Relaxed structures: P63/mmc LaSeF(10-10) on Fm-3m CsF(100)

1 cell of LaSeF(10-10) on 2 of CsF(100), with [1-210] along [011]; the film is strained by +2.7% and +0.1% in the plane and −0.6% along its normal. The learned potential PET-MAD placed the film on the substrate, for up to three pairs of terminations. DFT then relaxed up to 6 Å on each side of the interface, with the rest of the substrate held and the rest of the film rigid, and the same atoms of each slab alone.

The interface (14 Cs, 24 F, 10 La and 10 Se atoms), relaxed in r2SCAN+rVV10:
58
Lattice="4.2077 0 0 0 8.4155 0 0 0 51.84" pbc="T T F"
Cs 4.205 0.002 6.513
Cs 4.205 4.209 6.513
F 2.099 2.104 6.625
F 2.099 6.312 6.625
F 4.207 0.008 9.457
Cs 2.111 2.112 9.527
F 4.207 4.216 9.457
Cs 2.111 6.32 9.527
Cs 0 0 12.516
F 2.104 2.104 12.516
Cs 0 4.208 12.516
F 2.104 6.312 12.516
F 0 0 15.492
Cs 2.104 2.104 15.492
F 0 4.208 15.492
Cs 2.104 6.312 15.492
Cs 0 0 18.467
F 2.104 2.104 18.467
Cs 0 4.208 18.467
F 2.104 6.312 18.467
Cs 2.102 6.326 21.377
F 4.206 0.052 21.479
F 4.206 4.176 21.471
Cs 2.103 2.112 21.563
F 2.103 6.336 24.21
Cs 4.207 4.393 24.471
Cs 4.206 8.278 24.502
F 2.1 2.127 24.869
F 4.204 2.151 26.29
La 2.099 2.15 27.312
Se 4.199 4.338 28.435
Se 4.199 8.382 28.439
F 2.096 2.152 29.711
La 2.095 6.358 29.684
La 4.199 2.152 30.885
F 4.199 6.36 30.91
Se 2.095 0.043 32.092
Se 2.095 4.262 32.093
F 4.199 2.153 33.303
La 4.199 6.36 33.309
La 2.095 2.152 34.51
F 2.095 6.361 34.515
Se 4.198 0.05 35.719
Se 4.199 4.256 35.721
F 2.095 2.153 36.924
La 2.095 6.36 36.93
La 4.198 2.152 38.131
F 4.199 6.361 38.136
Se 2.089 0.057 39.338
Se 2.091 4.244 39.34
F 4.199 2.15 40.538
La 4.2 6.36 40.553
F 2.097 6.359 41.748
La 2.094 2.15 41.773
Se 4.198 0.068 42.94
Se 4.2 4.238 42.94
La 2.095 6.36 44.096
F 4.199 6.362 45.293

The strained slab of P63/mmc LaSeF(10-10) alone (10 F, 10 La and 10 Se atoms), relaxed in r2SCAN+rVV10:
30
Lattice="4.2077 0 0 0 8.4155 0 0 0 33.6" pbc="T T F"
F 4.193 2.162 7.219
La 2.09 2.163 8.426
Se 4.192 0.034 9.55
Se 4.191 4.291 9.552
F 2.088 2.162 10.763
La 2.091 6.371 10.765
La 4.193 2.162 11.97
F 4.193 6.369 11.976
Se 2.09 0.049 13.169
Se 2.09 4.274 13.169
F 4.194 2.161 14.382
La 4.194 6.368 14.388
La 2.091 2.161 15.588
F 2.091 6.369 15.594
Se 4.194 0.058 16.797
Se 4.194 4.264 16.799
F 2.091 2.161 18.003
La 2.091 6.368 18.009
La 4.194 2.161 19.209
F 4.194 6.369 19.215
Se 2.085 0.065 20.417
Se 2.087 4.252 20.419
F 4.195 2.158 21.617
La 4.196 6.368 21.632
F 2.093 6.368 22.826
La 2.09 2.158 22.852
Se 4.194 0.076 24.019
Se 4.196 4.246 24.019
La 2.091 6.368 25.175
F 4.195 6.37 26.372
